Relaxed crystal structures

Pb4ZrTi3O12 (I4mm), relaxed in r2SCAN:
{"group": "I4mm", "cell": {"a": 7.869, "c": 8.669}, "sites": [["Pb", "8c", 0.241, 0.241, 0], ["Zr", "2a", 0, 0, 0.2853], ["Ti", "2a", 0, 0, 0.7703], ["Ti", "4b", 0, 0.5, 0.2744], ["O", "2a", 0, 0, 0.0594], ["O", "2a", 0, 0, 0.5675], ["O", "4b", 0, 0.5, 0.0734], ["O", "8d", 0.2482, 0, 0.8185], ["O", "8d", 0.2601, 0, 0.3261]]}

Cs2Zr(BO3)2 (R-3m), relaxed in r2SCAN:
{"group": "R-3m", "cell": {"a": 5.381, "c": 21.007}, "sites": [["Cs", "6c", 0, 0, 0.2145], ["Zr", "3a", 0, 0, 0], ["B", "6c", 0, 0, 0.3891], ["O", "18h", 0.1481, 0.8519, 0.6095]]}
